Relaxed point defects in BaP10 (Cmc21)

Each is one defect in a periodic cell, named by the atoms that it adds and removes. Nearby atoms may have rearranged, and its site needn't be the most stable one. Unless it was free, the lattice is the bulk crystal's, which may come from another functional.

One Ba vacancy (Ba5P60, charge -2), relaxed in r2SCAN:
65
Lattice="-9.7266 -6.4331 0 9.7266 -6.4331 0 0 0 12.1216" pbc="T T T"
P -3.285 -8.818 0.942
P 3.282 -8.819 0.942
P 0.001 -2.355 0.901
P -8.086 -6.126 2.268
P -4.88 -6.104 2.323
P -1.622 -6.115 2.303
P 1.622 -6.115 2.302
P 4.881 -6.103 2.322
P 8.088 -6.128 2.268
P -6.492 -7.586 2.733
P -3.258 -7.564 2.706
P -0.001 -7.576 2.698
P 3.259 -7.564 2.705
P 6.49 -7.584 2.735
P 0.002 -1.129 2.709
P -1.645 -11.26 4.099
P 1.653 -11.254 4.097
P -4.894 -4.803 4.144
P -1.598 -4.791 4.119
P 1.609 -4.796 4.119
P 4.904 -4.8 4.144
P -0.002 -7.782 4.845
P -6.457 -7.81 4.878
P 6.455 -7.811 4.88
P -6.498 -5.717 5.332
P 0.004 -5.691 5.32
P 6.505 -5.717 5.334
P 0.005 -11.988 5.389
P -3.234 -5.546 5.42
P 3.246 -5.547 5.42
Ba -3.197 -8.831 6.054
Ba 3.202 -8.83 6.053
Ba 0.003 -2.365 6.068
P 0.004 -10.468 6.966
P -3.226 -4.035 7.007
P 3.24 -4.036 7.006
P -4.846 -6.761 8.345
P 4.851 -6.762 8.344
P -1.615 -6.765 8.388
P 1.621 -6.766 8.385
P -8.113 -6.699 8.381
P 8.119 -6.699 8.375
P 0.002 -11.654 8.796
P -6.448 -5.266 8.763
P -3.233 -5.304 8.784
P 0.004 -5.313 8.811
P 3.239 -5.305 8.783
P 6.454 -5.267 8.76
P 1.608 -8.151 10.158
P -4.889 -8.062 10.167
P -1.612 -8.145 10.161
P 4.886 -8.062 10.164
P -1.626 -1.559 10.204
P 1.63 -1.555 10.211
P -6.4 -5.021 10.886
P 6.415 -5.026 10.884
P 0.005 -5.184 10.958
P 0 -7.301 11.391
P -6.456 -7.1 11.378
P 6.458 -7.106 11.373
P -3.235 -7.336 11.459
P 3.231 -7.341 11.456
P -0.002 -0.759 11.505
Ba -3.205 -4.035 12.085
Ba 3.211 -4.035 12.082

One Ba vacancy (Ba5P60, charge -1, atomic moments summing to 0.5 μB), relaxed in r2SCAN:
65
Lattice="-9.7266 -6.4331 0 9.7266 -6.4331 0 0 0 12.1216" pbc="T T T"
P -3.4 -8.782 0.937
P 3.319 -8.802 0.935
P -0.005 -2.346 0.896
P -8.086 -6.131 2.266
P -4.873 -6.104 2.324
P -1.613 -6.13 2.294
P 1.616 -6.124 2.298
P 4.877 -6.102 2.314
P 8.09 -6.133 2.268
P -6.486 -7.59 2.737
P -3.252 -7.556 2.741
P 0.002 -7.593 2.712
P 3.259 -7.556 2.721
P 6.486 -7.589 2.731
P 0.004 -1.131 2.711
P -1.647 -11.264 4.097
P 1.648 -11.259 4.096
P -1.608 -4.792 4.105
P 1.608 -4.794 4.108
P 4.901 -4.798 4.139
P -4.892 -4.804 4.151
P -6.451 -7.824 4.88
P -0.004 -7.782 4.857
P 6.447 -7.815 4.875
P -6.501 -5.728 5.326
P -0.002 -5.686 5.307
P 6.499 -5.721 5.329
P 0.002 -11.996 5.388
P -3.232 -5.551 5.419
P 3.242 -5.546 5.413
Ba -3.201 -8.845 6.069
Ba 3.205 -8.828 6.053
Ba 0.003 -2.369 6.089
P 0.017 -10.471 6.964
P -3.203 -4.039 7.007
P 3.231 -4.039 7.004
P -4.841 -6.76 8.34
P 4.858 -6.756 8.345
P -1.612 -6.787 8.392
P 1.626 -6.785 8.388
P -8.107 -6.687 8.388
P 8.126 -6.683 8.386
P 0.009 -11.643 8.804
P -6.434 -5.26 8.76
P -3.223 -5.311 8.78
P 0.008 -5.338 8.811
P 3.235 -5.309 8.779
P 6.455 -5.26 8.762
P -1.608 -8.168 10.165
P 1.618 -8.174 10.157
P -4.895 -8.063 10.164
P 4.896 -8.053 10.175
P -1.623 -1.542 10.215
P 1.628 -1.536 10.218
P -6.377 -5.004 10.884
P 6.394 -5.003 10.889
P 0.005 -5.212 10.96
P -3.236 -7.313 11.437
P 0.01 -7.329 11.394
P 3.232 -7.322 11.444
P -6.45 -7.082 11.378
P 6.461 -7.085 11.381
P 0 -0.736 11.51
Ba -3.155 -4.029 12.069
Ba 3.135 -4.049 12.054

One P vacancy (Ba6P59, charge +1), loosely relaxed in r2SCAN:
65
Lattice="-9.7266 -6.4331 0 9.7266 -6.4331 0 0 0 12.1216" pbc="T T T"
Ba -3.463 -3.876 0.187
Ba 3.474 -3.872 0.211
P -3.187 -8.753 0.947
P 3.189 -8.757 0.948
P 0.001 -2.414 0.856
P 8.112 -6.155 2.279
P -8.107 -6.15 2.275
P -4.868 -6.13 2.327
P 4.874 -6.141 2.333
P -1.639 -6.036 2.317
P 1.648 -6.045 2.32
P 0 -7.502 2.556
P -6.483 -7.602 2.708
P 6.49 -7.61 2.716
P 0.005 -1.193 2.666
P 3.228 -7.551 2.759
P -3.223 -7.54 2.752
P -1.64 -11.259 4.081
P 1.654 -11.249 4.077
P -4.873 -4.819 4.132
P 4.888 -4.825 4.135
P -1.556 -4.841 4.212
P 1.573 -4.85 4.213
P -0.003 -7.93 4.683
P -6.494 -7.816 4.848
P 6.5 -7.822 4.857
P -6.495 -5.724 5.312
P 6.51 -5.73 5.319
P 0.011 -11.962 5.386
P 0.005 -5.907 5.365
P -3.243 -5.564 5.442
P 3.257 -5.567 5.448
Ba -3.307 -8.858 6.005
Ba 3.317 -8.86 6.021
Ba 0.008 -2.361 5.994
P 0.01 -10.427 6.957
P -3.17 -4.022 6.997
P 3.183 -4.017 6.996
P -1.741 -6.889 8.325
P 1.748 -6.88 8.333
P -8.093 -6.688 8.345
P 8.095 -6.686 8.348
P -4.855 -6.662 8.373
P 4.857 -6.651 8.38
P -0.002 -5.57 8.713
P 0.003 -11.669 8.75
P -3.191 -5.257 8.781
P -6.487 -5.214 8.777
P 3.193 -5.245 8.785
P 6.495 -5.208 8.782
P -1.647 -1.607 10.146
P 1.642 -1.608 10.142
P -4.858 -7.994 10.176
P 4.856 -7.978 10.185
P -1.539 -7.831 10.362
P 1.539 -7.827 10.367
P -0.005 -6.305 10.905
P -6.502 -5.026 10.922
P 6.516 -5.018 10.927
P -6.497 -7.128 11.359
P 6.5 -7.119 11.367
P 0 -0.856 11.436
P -3.291 -7.184 11.535
P 3.287 -7.178 11.547
Ba 0.005 -10.419 12.047

One P vacancy (Ba6P59, charge +3), relaxed in r2SCAN:
65
Lattice="-9.7266 -6.4331 0 9.7266 -6.4331 0 0 0 12.1216" pbc="T T T"
Ba -3.132 -3.923 0.036
Ba 3.137 -3.912 0.037
P -0.007 -2.379 0.72
P -2.963 -8.792 0.962
P 2.972 -8.781 0.975
P -8.006 -6.209 2.111
P 8.056 -6.192 2.161
P -4.572 -6.22 2.286
P 4.605 -6.215 2.314
P -1.13 -5.91 2.485
P 1.181 -5.904 2.489
P 0.027 -1.191 2.544
P -6.323 -7.668 2.606
P 6.367 -7.657 2.626
P -2.872 -7.634 2.737
P 2.896 -7.628 2.757
P 1.744 -11.237 3.827
P -1.696 -11.246 3.903
P -4.725 -4.892 4.06
P 4.773 -4.907 4.106
P -1.346 -5.313 4.609
P 1.372 -5.34 4.603
P -6.476 -7.844 4.738
P 6.507 -7.874 4.756
P 0.063 -11.906 5.129
P -6.459 -5.737 5.146
P -0.435 -8.636 5.221
P 6.512 -5.772 5.196
P -3.294 -5.726 5.53
P 3.306 -5.749 5.533
P -0.024 -6.584 5.815
Ba 0.016 -2.389 5.983
Ba -3.649 -8.957 6.245
Ba 3.613 -9.002 6.251
P 0.412 -10.224 6.54
P -3.114 -4.106 7.013
P 3.091 -4.131 7.013
P -8.145 -6.414 8.24
P 8.108 -6.446 8.23
P -4.868 -6.627 8.399
P 4.832 -6.645 8.403
P -1.666 -6.795 8.483
P 1.625 -6.818 8.473
P -0.045 -11.348 8.63
P -0.012 -5.323 8.705
P -6.44 -5.097 8.772
P 6.41 -5.116 8.752
P -3.217 -5.251 8.865
P 3.176 -5.278 8.863
P -1.65 -1.444 9.986
P 1.613 -1.423 9.977
P -4.901 -7.963 10.199
P 4.88 -7.963 10.217
P -1.573 -7.942 10.385
P 1.553 -7.946 10.389
P 0.004 -4.866 10.815
P -6.464 -4.907 10.915
P 6.456 -4.894 10.89
P -6.557 -7.014 11.293
P 6.533 -6.998 11.293
P -0.018 -0.792 11.321
P -3.278 -7.221 11.555
P 3.253 -7.212 11.565
P -0.01 -6.88 11.555
Ba 0.004 -10.483 12.029

One P vacancy (Ba6P59, charge -1), relaxed in r2SCAN:
65
Lattice="-9.7266 -6.4331 0 9.7266 -6.4331 0 0 0 12.1216" pbc="T T T"
Ba -0.005 -10.531 0.025
Ba -3.212 -4.015 0.015
Ba 3.204 -4.014 0.017
P -3.242 -8.837 0.928
P 3.229 -8.835 0.928
P -0.005 -2.457 0.95
P -8.104 -6.163 2.282
P -1.615 -6.151 2.326
P 8.095 -6.164 2.283
P -4.863 -6.14 2.283
P 1.608 -6.15 2.326
P 4.856 -6.139 2.282
P -6.482 -7.607 2.689
P -3.251 -7.595 2.72
P 3.244 -7.593 2.719
P 6.472 -7.608 2.688
P -0.004 -1.169 2.721
P -0.004 -7.62 2.756
P -1.587 -11.26 4.102
P 1.59 -11.255 4.1
P -4.888 -4.824 4.096
P -1.59 -4.829 4.137
P 1.592 -4.833 4.14
P 4.889 -4.82 4.093
P -6.473 -7.801 4.838
P 6.461 -7.8 4.837
P -0.005 -7.836 4.902
P -6.511 -5.702 5.286
P -0.001 -5.737 5.35
P 6.51 -5.701 5.286
P 0.002 -11.917 5.409
P -3.254 -5.56 5.407
P 3.259 -5.56 5.407
Ba -3.331 -8.824 5.993
Ba 3.329 -8.824 5.991
Ba -0.004 -2.258 6.024
P -3.25 -4.038 6.984
P 3.256 -4.038 6.985
P -4.883 -6.746 8.367
P -1.628 -6.741 8.369
P 1.626 -6.74 8.369
P 4.879 -6.747 8.368
P -8.219 -6.63 8.432
P 8.217 -6.631 8.431
P -6.51 -5.275 8.772
P -3.262 -5.286 8.775
P 0 -5.279 8.773
P 3.26 -5.286 8.777
P 6.509 -5.276 8.77
P -0.002 -11.668 9.072
P -4.891 -8.059 10.186
P 1.591 -8.055 10.188
P 4.88 -8.054 10.188
P -1.602 -8.049 10.19
P -1.67 -1.648 10.184
P 1.659 -1.641 10.189
P 0.001 -5.052 10.914
P -6.449 -5.046 10.916
P 6.455 -5.047 10.914
P -6.489 -7.142 11.388
P -0.004 -7.147 11.39
P 6.483 -7.141 11.387
P -3.249 -7.308 11.479
P 3.235 -7.307 11.478
P -0.007 -0.934 11.468

One P vacancy (Ba6P59, charge -3), loosely relaxed in r2SCAN:
65
Lattice="-9.7266 -6.4331 0 9.7266 -6.4331 0 0 0 12.1216" pbc="T T T"
P 0 -2.47 0.846
P -3.168 -8.858 0.95
P 3.17 -8.855 0.949
P -4.856 -6.174 2.298
P 4.859 -6.173 2.3
P -8.114 -6.138 2.28
P -1.657 -6.068 2.323
P 1.659 -6.07 2.327
P 8.117 -6.139 2.28
P -0.001 -7.501 2.603
P -3.217 -7.61 2.736
P 3.22 -7.61 2.737
P 0.002 -1.161 2.685
P -6.499 -7.597 2.754
P 6.5 -7.598 2.753
P -1.632 -11.217 4.067
P 1.642 -11.211 4.065
P -4.847 -4.814 4.094
P 4.858 -4.814 4.096
P 1.587 -4.854 4.213
P -1.575 -4.849 4.21
P -0.002 -7.887 4.737
P -6.504 -7.759 4.902
P 6.504 -7.763 4.901
P 6.497 -5.651 5.289
P -6.487 -5.647 5.288
P 0.007 -11.965 5.366
P 0.004 -5.843 5.38
P -3.262 -5.596 5.447
P 3.275 -5.599 5.45
Ba 0.005 -2.39 6.026
Ba -3.191 -8.898 6.403
Ba 3.205 -8.901 6.414
P 0.008 -10.454 6.966
P -3.295 -4.054 7.007
P 3.313 -4.051 7.006
P -8.106 -6.728 8.354
P -1.54 -6.691 8.428
P 1.55 -6.686 8.426
P 8.113 -6.727 8.357
P -4.857 -6.781 8.461
P 4.865 -6.778 8.467
P -6.456 -5.286 8.743
P 6.467 -5.28 8.74
P 0.004 -11.697 8.753
P -3.213 -5.306 8.785
P 3.221 -5.3 8.785
P 0.003 -5.227 9.096
P -1.947 -8.332 9.776
P 1.963 -8.331 9.766
P -1.659 -1.567 10.198
P 1.656 -1.568 10.19
P -4.96 -8.005 10.329
P 4.962 -7.989 10.337
P -6.535 -4.946 10.87
P 6.554 -4.933 10.864
P 0.004 -5.004 11.183
P -3.129 -7.416 11.401
P 3.123 -7.409 11.403
P -6.552 -7.023 11.44
P 6.556 -7.007 11.446
P 0.002 -0.866 11.466
Ba 0.01 -10.081 11.832
Ba -3.051 -4.113 11.973
Ba 3.043 -4.115 11.979

One P vacancy (Ba6P59, charge +2, atomic moments summing to 0.5 μB), loosely relaxed in r2SCAN:
65
Lattice="-9.7266 -6.4331 0 9.7266 -6.4331 0 0 0 12.1216" pbc="T T T"
Ba 3.143 -3.948 0.049
Ba -3.143 -3.952 0.051
P -0.006 -2.37 0.747
P -3.03 -8.815 0.953
P 3.045 -8.814 0.972
P -8.002 -6.19 2.117
P 8.06 -6.167 2.173
P -4.572 -6.216 2.295
P 4.612 -6.209 2.332
P -1.179 -5.973 2.459
P 1.217 -5.973 2.464
P -6.327 -7.659 2.606
P 6.381 -7.642 2.633
P 0.031 -1.17 2.564
P -2.871 -7.651 2.744
P 2.895 -7.637 2.759
P 1.738 -11.212 3.834
P -1.695 -11.209 3.913
P -4.716 -4.876 4.064
P 4.769 -4.889 4.119
P -1.356 -5.267 4.562
P 1.395 -5.283 4.551
P -6.492 -7.799 4.741
P 6.531 -7.82 4.766
P 0.061 -11.87 5.145
P -6.454 -5.694 5.15
P 6.512 -5.72 5.214
P -0.475 -8.581 5.255
P 3.306 -5.753 5.538
P -3.288 -5.719 5.535
P -0.014 -6.498 5.788
Ba 0.025 -2.402 5.927
Ba -3.669 -8.934 6.249
Ba 3.633 -8.984 6.252
P 0.411 -10.18 6.549
P -3.128 -4.093 7.004
P 3.106 -4.133 7.008
P 8.113 -6.452 8.235
P -8.147 -6.424 8.248
P 4.838 -6.662 8.414
P -4.869 -6.628 8.409
P -1.667 -6.77 8.472
P 1.617 -6.809 8.463
P -0.038 -11.356 8.64
P -0.01 -5.311 8.725
P -6.444 -5.105 8.773
P 6.411 -5.128 8.751
P 3.179 -5.285 8.856
P -3.221 -5.237 8.859
P -1.65 -1.452 9.993
P 1.613 -1.443 9.983
P -4.896 -7.978 10.198
P 4.872 -7.981 10.224
P -1.585 -7.973 10.34
P 1.557 -7.985 10.351
P 0.004 -4.924 10.848
P -6.476 -4.946 10.916
P 6.458 -4.935 10.891
P -6.554 -7.054 11.301
P 6.528 -7.037 11.309
P -0.015 -0.804 11.329
P -3.266 -7.238 11.546
P -0.014 -6.955 11.532
P 3.237 -7.241 11.56
Ba 0 -10.477 12.017

One P vacancy (Ba6P59, charge -2, atomic moments summing to 0.4 μB), loosely relaxed in r2SCAN:
65
Lattice="-9.7266 -6.4331 0 9.7266 -6.4331 0 0 0 12.1216" pbc="T T T"
P 3.179 -8.864 0.95
P -0.001 -2.34 0.897
P -3.179 -8.868 0.952
P -4.85 -6.164 2.299
P 4.853 -6.164 2.301
P -8.095 -6.105 2.28
P -1.644 -6.084 2.326
P 1.647 -6.087 2.327
P 8.099 -6.105 2.282
P 0 -7.528 2.62
P -6.499 -7.587 2.741
P -3.22 -7.608 2.733
P 3.223 -7.609 2.733
P 6.5 -7.589 2.739
P 0.003 -1.112 2.705
P -1.636 -11.203 4.078
P 1.646 -11.194 4.073
P -4.843 -4.812 4.097
P 4.857 -4.812 4.101
P -1.573 -4.857 4.207
P 1.586 -4.863 4.208
P -0.001 -7.901 4.755
P -6.504 -7.761 4.888
P 6.505 -7.768 4.886
P -6.485 -5.654 5.285
P 6.495 -5.662 5.289
P 0.009 -11.958 5.368
P 0.004 -5.852 5.376
P -3.258 -5.601 5.447
P 3.272 -5.602 5.45
Ba 0.006 -2.376 6.006
Ba -3.207 -8.905 6.363
Ba 3.221 -8.906 6.378
P 0.009 -10.459 6.975
P -3.284 -4.063 7.01
P 3.301 -4.059 7.008
P -8.105 -6.747 8.368
P -1.584 -6.729 8.424
P 1.59 -6.721 8.423
P 8.11 -6.743 8.367
P -4.87 -6.79 8.453
P 4.878 -6.783 8.459
P -6.463 -5.293 8.73
P 6.474 -5.284 8.73
P 0.004 -11.713 8.755
P -3.229 -5.317 8.788
P 3.234 -5.308 8.788
P 0 -5.307 9.024
P -1.963 -8.364 9.779
P 1.977 -8.359 9.769
P -1.648 -1.544 10.241
P 1.647 -1.544 10.24
P -4.97 -8.002 10.33
P 4.97 -7.984 10.338
P -6.527 -4.933 10.857
P 6.546 -4.92 10.855
P 0.003 -5.004 11.091
P -3.137 -7.434 11.402
P 3.134 -7.425 11.403
P -6.54 -7.003 11.454
P 6.546 -6.989 11.457
P 0 -0.775 11.483
Ba 0.01 -10.116 11.851
Ba -3.172 -4.107 11.999
Ba 3.165 -4.109 12.006

One interstitial Ba atom (Ba7P60, charge +2), loosely relaxed in r2SCAN:
67
Lattice="-9.7266 -6.4331 0 9.7266 -6.4331 0 0 0 12.1216" pbc="T T T"
Ba 3.638 -4.121 0.024
Ba -3.804 -4.022 0.214
Ba 0.006 -9.932 0.959
P -3.185 -8.754 1.08
P 3.178 -8.745 1.085
P -4.894 -6.153 2.448
P 4.916 -6.073 2.378
P -1.656 -5.979 2.416
P 1.649 -5.942 2.39
P -8.168 -6.246 2.533
P 8.206 -6.209 2.525
P 0.014 -7.371 2.834
P 3.24 -7.444 2.826
P -6.479 -7.617 2.915
P 6.49 -7.553 2.861
P -3.209 -7.512 2.873
P 0.001 -1.252 2.982
P 1.664 -11.165 4.2
P -1.614 -11.137 4.201
P -4.853 -4.78 4.207
P 1.616 -4.685 4.238
P 4.887 -4.705 4.151
P -1.596 -4.708 4.259
P 0.036 -7.723 4.942
P 6.457 -7.704 5.006
P -6.464 -7.741 5.065
P -6.462 -5.625 5.429
P 0.025 -5.635 5.419
P 6.475 -5.586 5.378
P 0.022 -11.828 5.532
P -3.219 -5.521 5.523
P 3.266 -5.501 5.456
Ba 3.33 -8.777 6.077
Ba 0.011 -2.271 6.107
Ba -3.252 -8.771 6.204
P 0.068 -10.264 7.086
P -3.185 -3.989 7.093
P 3.184 -4.032 7.075
P -8.075 -6.548 8.24
P 8.097 -6.368 8.162
P 1.75 -6.964 8.409
P 4.961 -6.65 8.41
P -1.639 -6.738 8.523
P -4.855 -6.64 8.498
P 0.171 -5.5 8.654
P 3.256 -5.33 8.815
P 0.045 -11.562 8.875
P -6.488 -5.199 8.936
P -3.211 -5.188 8.918
P 6.48 -5.081 8.889
P -2.096 -1.627 9.434
P -0.237 -2.682 9.503
P 1.945 -1.827 9.574
P 4.858 -8.044 10.178
P 1.626 -8.204 10.325
P -4.82 -8.035 10.257
P -1.62 -8.004 10.358
P 0.653 -5.236 10.808
P -6.747 -5.233 11.112
P 6.687 -5.152 11.071
P -6.603 -7.352 11.323
P 6.582 -7.276 11.281
P -0.73 -3.667 11.345
P 3.246 -7.317 11.544
P 0.066 -7.203 11.486
P -3.254 -7.221 11.636
Ba 0.005 -0.568 11.913

One interstitial Ba atom (Ba7P60, charge +3, atomic moments summing to 0.5 μB), loosely relaxed in r2SCAN:
67
Lattice="-9.7266 -6.4331 0 9.7266 -6.4331 0 0 0 12.1216" pbc="T T T"
Ba 3.664 -4.108 0.037
Ba -3.821 -4.014 0.22
Ba -0.001 -9.922 0.881
P -3.184 -8.75 1.072
P 3.173 -8.744 1.083
P 4.904 -6.08 2.386
P -1.652 -5.995 2.408
P 1.647 -5.959 2.386
P -4.884 -6.156 2.456
P 8.189 -6.152 2.549
P -8.152 -6.198 2.559
P 3.235 -7.458 2.833
P 0.014 -7.396 2.826
P -6.49 -7.611 2.902
P -3.205 -7.523 2.874
P 6.501 -7.541 2.851
P -0.003 -1.164 3.042
P -4.856 -4.796 4.224
P -1.596 -4.724 4.249
P 1.613 -4.704 4.231
P 4.886 -4.724 4.168
P 1.682 -11.164 4.253
P -1.638 -11.135 4.261
P 0.034 -7.743 4.936
P -6.48 -7.796 5.046
P 6.476 -7.753 4.991
P -6.455 -5.688 5.441
P 0.023 -5.657 5.413
P 6.459 -5.644 5.397
P 0.02 -11.852 5.549
P -3.212 -5.531 5.524
P 3.257 -5.517 5.459
Ba 3.329 -8.788 6.086
Ba 0.012 -2.353 6.149
Ba -3.242 -8.776 6.206
P 0.072 -10.274 7.102
P -3.193 -3.988 7.087
P 3.202 -4.035 7.07
P 8.084 -6.345 8.141
P -8.059 -6.535 8.221
P 1.758 -6.955 8.405
P 4.964 -6.637 8.417
P -1.636 -6.717 8.524
P -4.853 -6.624 8.496
P 0.181 -5.485 8.649
P 3.258 -5.323 8.82
P 0.048 -11.585 8.869
P -6.483 -5.177 8.936
P -3.21 -5.174 8.922
P 6.478 -5.057 8.894
P -2.118 -1.618 9.395
P -0.255 -2.668 9.469
P 1.95 -1.834 9.537
P -4.812 -8.028 10.247
P 4.853 -8.032 10.182
P 1.629 -8.172 10.334
P -1.614 -7.969 10.369
P 0.669 -5.205 10.802
P -6.761 -5.233 11.107
P 6.712 -5.146 11.071
P -6.611 -7.354 11.292
P 6.594 -7.272 11.263
P -0.759 -3.667 11.292
P 0.071 -7.163 11.495
P 3.252 -7.298 11.556
P -3.262 -7.203 11.639
Ba -0.002 -0.592 11.92

One interstitial Ba atom (Ba7P60, charge +1, atomic moments summing to 0.5 μB), loosely relaxed in r2SCAN:
67
Lattice="-9.7266 -6.4331 0 9.7266 -6.4331 0 0 0 12.1216" pbc="T T T"
Ba -3.825 -3.999 0.228
Ba 0.017 -9.954 0.862
P -3.165 -8.736 1.059
P 3.178 -8.725 1.09
P -4.886 -6.162 2.444
P 4.906 -6.051 2.368
P -1.643 -5.998 2.421
P 1.643 -5.953 2.394
P -8.165 -6.242 2.516
P 8.218 -6.197 2.504
P 6.489 -7.531 2.835
P 0.02 -7.404 2.834
P 3.245 -7.437 2.835
P -6.48 -7.618 2.912
P -3.202 -7.526 2.871
P 0.004 -1.246 2.972
P 1.663 -11.171 4.203
P -1.604 -11.149 4.213
P -4.849 -4.787 4.202
P 1.614 -4.699 4.241
P 4.892 -4.703 4.158
P -1.59 -4.725 4.259
P 0.042 -7.736 4.95
P 6.453 -7.714 4.978
P -6.461 -7.739 5.061
P -6.461 -5.624 5.429
P 0.027 -5.647 5.426
P 6.477 -5.599 5.375
P 0.034 -11.857 5.541
P -3.221 -5.527 5.523
P 3.27 -5.506 5.461
Ba 3.33 -8.782 6.103
Ba 0.037 -2.283 6.135
Ba -3.254 -8.778 6.232
P 0.075 -10.331 7.133
P -3.2 -3.986 7.076
P 3.184 -4.026 7.072
P 8.06 -6.412 8.149
P -8.029 -6.662 8.328
P 1.749 -6.947 8.421
P 4.946 -6.665 8.405
P -1.62 -6.69 8.526
P -4.84 -6.636 8.516
P 0.188 -5.446 8.659
P 3.258 -5.322 8.816
P 0.045 -11.664 8.893
P -6.491 -5.201 8.903
P -3.209 -5.166 8.919
P 6.469 -5.08 8.861
P -2.299 -1.658 9.356
P -0.458 -2.718 9.47
P 2.064 -1.863 9.707
P 4.829 -8.025 10.183
P 1.637 -8.17 10.334
P -4.774 -7.972 10.309
P -1.584 -7.971 10.355
P 0.64 -5.179 10.826
P 6.682 -5.145 11.041
P -6.726 -5.166 11.078
P 6.561 -7.269 11.276
P -6.519 -7.274 11.372
P -0.803 -3.675 11.362
P 0.084 -7.172 11.486
P 3.235 -7.286 11.557
P -3.175 -7.166 11.643
Ba 0.034 -0.653 11.845
Ba 3.631 -4.08 12.079

One interstitial P atom (Ba6P61, charge +1), loosely relaxed in r2SCAN:
67
Lattice="-9.7266 -6.4331 0 9.7266 -6.4331 0 0 0 12.1216" pbc="T T T"
Ba 0.326 -10.426 0.112
Ba 2.562 -3.99 0.107
P 5.682 -3.976 0.568
P -2.753 -8.705 0.719
P 3.264 -8.851 0.942
P -0.161 -2.382 0.931
P -4.874 -6.273 2.199
P -8.121 -6.24 2.303
P -1.615 -6.19 2.274
P 1.626 -6.265 2.378
P 4.804 -6.28 2.352
P 8.088 -6.164 2.35
P -6.502 -7.707 2.69
P -3.219 -7.684 2.658
P -0.021 -7.678 2.726
P 3.215 -7.737 2.829
P 6.482 -7.655 2.794
P -0.038 -1.207 2.762
P -4.878 -4.894 3.986
P -1.656 -11.268 4.142
P 1.629 -11.309 4.082
P -1.604 -4.868 4.085
P 4.86 -4.866 4.102
P 1.589 -4.903 4.152
P -6.466 -7.866 4.834
P -0.072 -7.888 4.866
P 6.491 -7.822 4.938
P -6.459 -5.761 5.242
P -0.037 -5.796 5.319
P -3.266 -5.616 5.332
P -0.003 -12.004 5.432
P 6.461 -5.719 5.356
P 3.247 -5.583 5.457
Ba -3.276 -8.871 6.035
Ba 3.244 -8.88 6.138
Ba -0.013 -2.43 6.078
P -3.286 -4.087 6.904
P 0.06 -10.43 6.971
P 3.213 -3.982 6.975
P -1.623 -6.762 8.225
P -4.876 -6.816 8.322
P -8.163 -6.727 8.36
P 1.67 -6.676 8.365
P 8.028 -6.47 8.466
P 4.91 -6.456 8.551
P -6.468 -5.331 8.718
P -3.257 -5.334 8.689
P -0.037 -5.28 8.672
P 0.058 -11.596 8.817
P 3.167 -5.117 8.84
P 6.499 -4.997 9.032
P -1.597 -8.083 10.028
P -4.897 -8.142 10.152
P 1.637 -8.004 10.169
P 1.602 -1.604 10.163
P -1.679 -1.492 10.223
P 4.882 -7.839 10.311
P -0.178 -5.076 10.808
P -6.416 -5.098 10.859
P -6.477 -7.186 11.349
P -3.216 -7.205 11.256
P -0.049 -7.159 11.296
P 6.907 -5.008 11.252
P 0 -0.833 11.509
P 3.186 -7.225 11.59
P 6.52 -7.153 11.573
Ba -3.292 -4.039 12.061

One interstitial P atom (Ba6P61, charge +3), loosely relaxed in r2SCAN:
67
Lattice="-9.7266 -6.4331 0 9.7266 -6.4331 0 0 0 12.1216" pbc="T T T"
Ba 0.001 -10.442 0.064
P 3.102 -8.737 0.812
P -0.037 -2.478 0.894
P -3.118 -8.822 0.956
P 4.929 -6.179 2.168
P 1.69 -5.962 2.25
P 8.166 -6.275 2.303
P -4.834 -6.24 2.324
P -1.63 -6.007 2.327
P -8.104 -6.316 2.363
P -6.427 -7.755 2.532
P 3.245 -7.53 2.625
P 6.483 -7.684 2.676
P 0.064 -7.373 2.673
P -3.135 -7.598 2.75
P 0.004 -1.342 2.753
P 4.893 -4.872 3.969
P -1.583 -11.346 4.077
P 1.667 -11.538 4.243
P -4.948 -5.012 4.233
P -1.621 -4.738 4.171
P 1.71 -4.871 4.334
P -6.025 -8.055 4.689
P 6.33 -7.826 4.815
P 0.129 -7.7 4.82
P 6.477 -5.73 5.246
P 3.412 -5.869 5.297
P -6.474 -6.021 5.431
P -0.036 -5.654 5.415
P -0.061 -12.16 5.482
P -3.216 -5.636 5.467
P 2.165 -2.942 5.572
Ba -2.874 -8.895 6.137
Ba 3.196 -9.026 6.161
Ba -0.831 -2.416 6.543
P 3.677 -4.166 6.718
P 0.078 -10.51 6.935
P -3.51 -4.128 7.024
P 1.567 -6.562 8.267
P 4.838 -6.512 8.34
P -4.91 -6.834 8.421
P -8.168 -6.746 8.419
P -1.66 -6.661 8.372
P 8.026 -6.489 8.448
P 3.154 -5.081 8.719
P 0.025 -11.613 8.818
P -6.507 -5.312 8.754
P -3.345 -5.319 8.831
P -0.079 -5.165 8.806
P 6.43 -5.051 8.895
P 1.578 -7.962 10.032
P -1.642 -8.022 10.147
P 4.821 -7.93 10.079
P -1.687 -1.5 10.153
P -4.938 -8.047 10.29
P 1.612 -1.584 10.251
P -6.499 -4.975 10.88
P -0.019 -5.016 10.942
P 6.395 -4.966 11.038
P -0.01 -7.132 11.311
P 3.175 -7.208 11.366
P 6.402 -7.09 11.352
P -6.528 -7.047 11.44
P -3.243 -7.288 11.506
P -0.047 -0.862 11.52
Ba -3.261 -3.984 12.103
Ba 3.228 -3.959 12.098
